Relaxed crystal structures

RbPbF3 (Pm-3m), relaxed in r2SCAN:
{"group": "Pm-3m", "cell": {"a": 4.799}, "sites": [["Rb", "1a", 0, 0, 0], ["Pb", "1b", 0.5, 0.5, 0.5], ["F", "3c", 0, 0.5, 0.5]]}

RbPbF3 (Pnma), relaxed in r2SCAN:
{"group": "Pnma", "cell": {"a": 6.536, "b": 3.997, "c": 14.919}, "sites": [["Rb", "4c", 0.3075, 0.25, 0.806], ["Pb", "4c", 0.2535, 0.25, 0.0587], ["F", "4c", 0.3765, 0.25, 0.1989], ["F", "4c", 0.1199, 0.25, 0.4561], ["F", "4c", -0.0869, 0.25, 0.8819]]}

RbSrF3 (Pnma), relaxed in r2SCAN:
{"group": "Pnma", "cell": {"a": 6.54, "b": 3.826, "c": 15.033}, "sites": [["Rb", "4c", 0.3357, 0.25, 0.8026], ["Sr", "4c", 0.2403, 0.25, 0.0446], ["F", "4c", 0.343, 0.25, 0.1961], ["F", "4c", 0.1283, 0.25, 0.4578], ["F", "4c", -0.0173, 0.25, 0.9191]]}

RbPbF3 (P213), relaxed in r2SCAN:
{"group": "P2_13", "cell": {"a": 7.647}, "sites": [["Rb", "4a", 0.0846, 0.0846, 0.0846], ["Pb", "4a", 0.3695, 0.3695, 0.3695], ["F", "12b", 0.2612, 0.5857, 0.5609]]}

RbPbF3 (Pnma), relaxed in r2SCAN:
{"group": "Pnma", "cell": {"a": 7.172, "b": 8.066, "c": 7.01}, "sites": [["Rb", "4b", 0, 0, 0.5], ["Pb", "4c", 0.9438, 0.25, 1.0028], ["F", "4c", 0.1249, 0.25, 0.2526], ["F", "8d", 0.1399, 0.0629, 0.8659]]}

RbPbF3 (Pmmn), relaxed in r2SCAN:
{"group": "Pmmn", "origin": 2, "cell": {"a": 4.625, "b": 6.038, "c": 7.956}, "sites": [["Rb", "2a", 0.25, 0.25, 0.1156], ["Pb", "2a", 0.25, 0.25, 0.6155], ["F", "2b", 0.25, 0.75, 0.3322], ["F", "4e", 0.25, 0.0041, 0.8111]]}

RbPbF3 (P21/c), relaxed in r2SCAN:
{"group": "P2_1/a", "cell": {"a": 9.029, "b": 6.088, "c": 7.897, "beta": 90.6}, "sites": [["Rb", "4e", 0.1266, 0.2126, 0.1108], ["Pb", "4e", 0.1178, 0.2577, 0.6008], ["F", "4e", 0.1284, 0.8686, 0.3638], ["F", "4e", 0.1576, 0.0065, 0.789], ["F", "4e", 0.09, 0.4779, 0.8158]]}

RbPbF3 (Pna21), relaxed in r2SCAN:
{"group": "Pna2_1", "cell": {"a": 6.162, "b": 6.891, "c": 9.639}, "sites": [["Rb", "4a", -0.0151, 0.0037, 0], ["Pb", "4a", -0.011, 0.4984, 0.2399], ["F", "4a", 0.1778, 0.8443, 0.7577], ["F", "4a", -0.0166, 0.4144, 1.0089], ["F", "4a", 0.2842, 0.2439, 0.6668]]}

RbPbF3 (Pnma), relaxed in r2SCAN:
{"group": "Pnma", "cell": {"a": 10.01, "b": 3.598, "c": 10.826}, "sites": [["Rb", "4c", 0.4899, 0.25, 0.1848], ["Pb", "4c", 0.6828, 0.75, 0.4912], ["F", "4c", 0.6429, 0.75, 0.0518], ["F", "4c", 0.705, 0.25, 0.3401], ["F", "4c", 0.4599, 0.75, 0.3958]]}

RbPbF3 (Pnma), relaxed in r2SCAN:
{"group": "Pnma", "cell": {"a": 10.272, "b": 3.78, "c": 9.873}, "sites": [["Pb", "4c", 0.4989, 0.25, 0.1948], ["Rb", "4c", 0.6976, 0.75, 0.4955], ["F", "4c", 0.5934, 0.75, 0.0654], ["F", "4c", 0.7003, 0.25, 0.2818], ["F", "4c", 0.4634, 0.75, 0.3539]]}
